Relaxed structures: P-6c2 BaTiSi3O9(11-20) on Ibam SiS2(100)

1 cell of BaTiSi3O9(11-20) on 2 of SiS2(100), with [0001] along [010]; the film is strained by −3.0% and −3.8% in the plane and +2.9% along its normal. The learned potential PET-MAD placed the film on the substrate, for up to three pairs of terminations. DFT then relaxed up to 6 Å on each side of the interface, with the rest of the substrate held and the rest of the film rigid, and the same atoms of each slab alone.

The strained slab of P-6c2 BaTiSi3O9(11-20) alone (12 Ba, 108 O, 36 Si and 12 Ti atoms), relaxed in r2SCAN+rVV10:
168
Lattice="0 9.4937 0 -11.0491 0 0 0 0 38.4" pbc="T T F"
O -10.279 3.788 7.476
Si -10.328 3.679 8.984
O -5.9 4.913 8.969
O -3.411 3.795 9.146
O -5.577 2.217 9.259
Si -5.036 3.686 9.461
O -0.805 3.13 9.723
O -9.592 2.409 9.835
O -9.931 5.027 9.917
O -1.539 5.554 9.961
Si -2.138 4.062 10.051
Ba -7.126 6 10.643
O -3.73 8.614 10.646
Ba -7.181 1.414 10.721
Ti -10.954 1.657 10.847
Ti -0.024 6.162 10.807
O -1.542 0.769 10.928
O -5.11 3.935 11.201
O -1.057 7.728 11.193
Si -2.2 8.826 11.238
O -9.821 0.307 11.432
O -9.537 7.201 11.522
O -2.524 3.761 11.628
Si -4.422 8.653 12.163
O -11.027 2.562 12.446
Si -3.985 3.91 12.355
O -0.197 5.224 12.42
Si -9.582 8.534 12.408
O -5.325 0.444 12.489
O -5.323 7.36 12.467
O -8.853 4.033 12.585
O -2.844 8.776 12.814
Si -10.417 3.962 12.958
O -8.107 8.727 13.101
O -6.859 2.503 13.215
O -6.689 5.184 13.214
O -3.967 5.22 13.32
O -4.077 2.657 13.381
Si -7.549 3.894 13.58
O -10.633 8.587 13.691
Ti -5.439 1.546 14.098
Ti -5.415 6.265 14.09
Ba -1.795 1.568 14.191
Ba -1.776 6.416 14.191
O -10.637 3.943 14.581
Si -7.548 8.646 14.638
O -4.031 0.509 14.928
O -4.082 7.392 14.903
O -6.702 0.44 15.035
O -6.804 7.287 15.006
O -8.063 3.934 15.12
Si -10.386 8.66 15.343
O -5.583 2.612 15.747
O -8.806 8.664 15.688
Si -9.54 3.938 15.807
O -5.525 5.248 15.757
Si -4.017 8.687 15.842
O -0.006 0.498 15.893
O -0.054 7.354 15.9
O -3.283 3.912 15.963
Si -4.862 3.913 16.307
O -2.54 8.679 16.53
O -1.278 2.541 16.644
O -1.18 5.188 16.613
O -9.603 2.64 16.742
O -9.555 5.251 16.725
Si -2.024 3.898 16.997
O -5.08 8.661 17.108
Ti -10.974 1.541 17.53
Ba -7.249 1.544 17.532
Ti -10.974 6.288 17.532
Ba -7.251 6.292 17.529
O -5.08 3.913 17.955
Si -2.024 8.645 18.065
O -9.555 0.509 18.34
O -9.606 7.392 18.316
O -1.177 0.44 18.448
O -1.279 7.287 18.419
O -2.538 3.934 18.533
Si -4.862 8.66 18.756
O -3.282 8.664 19.1
O -0.058 2.612 19.159
Si -4.016 3.938 19.22
O -0.001 5.248 19.17
O -5.53 0.498 19.306
O -5.578 7.354 19.312
Si -9.541 8.687 19.255
O -8.807 3.912 19.376
Si -10.387 3.913 19.72
O -8.064 8.679 19.942
O -6.704 5.188 20.026
O -6.802 2.541 20.057
O -4.03 5.251 20.138
O -4.079 2.64 20.155
Si -7.548 3.898 20.41
O -10.605 8.661 20.521
Ti -5.449 1.541 20.943
Ba -1.725 1.544 20.944
Ti -5.449 6.288 20.944
Ba -1.727 6.292 20.942
O -10.605 3.913 21.368
Si -7.548 8.645 21.477
O -4.082 7.392 21.729
O -4.031 0.509 21.753
O -6.804 7.287 21.831
O -6.702 0.44 21.861
O -8.063 3.934 21.945
Si -10.386 8.66 22.169
O -8.806 8.664 22.513
O -5.583 2.612 22.572
Si -9.54 3.938 22.633
O -5.525 5.248 22.582
O -0.006 0.498 22.719
O -0.054 7.354 22.725
Si -4.017 8.687 22.668
O -3.283 3.912 22.789
Si -4.862 3.913 23.133
O -1.18 5.188 23.439
O -2.54 8.679 23.355
O -1.278 2.541 23.47
O -9.603 2.64 23.567
O -9.555 5.251 23.551
Si -2.027 3.899 23.848
O -5.125 8.747 23.89
Ba -7.306 1.587 24.198
Ba -7.336 6.267 24.314
Ti -10.933 1.496 24.368
Ti -10.964 6.287 24.377
O -5.125 3.872 24.786
Si -2.022 8.629 24.894
O -9.451 0.472 25.127
O -9.624 7.386 25.117
O -1.117 0.401 25.253
O -1.359 7.23 25.288
O -2.585 4.009 25.387
Si -4.882 8.749 25.518
O -8.352 3.841 25.679
O -10.78 5.114 25.92
O -5.449 7.285 25.933
O -3.318 8.857 25.878
O -10.85 2.525 26.043
O -5.756 0.461 26.102
Si -4.063 3.801 26.07
Si -9.473 8.666 26.099
Si -9.951 3.823 26.326
O -8.019 8.46 26.828
O -4.003 2.426 26.89
O -4.331 5.034 27.071
Si -7.713 4.059 27.279
O -10.589 8.786 27.262
O -7.164 5.575 27.367
O -6.525 3.065 27.575
Ti -5.455 6.432 27.554
Ti -5.568 1.451 27.681
Ba -1.512 1.268 27.833
O -9.272 3.882 27.845
Ba -1.577 5.985 27.751
O -3.948 7.201 28.376
Si -7.61 8.756 28.415
O -7.036 0.769 28.51
O -4.422 0.378 28.665
O -6.213 7.845 28.782
Si -10.507 8.336 28.911
O -10.805 6.786 28.99
O -8.922 8.672 29.316
Si -4.556 8.404 29.445
O -0.441 9.391 29.459
O -4.271 8.219 30.927
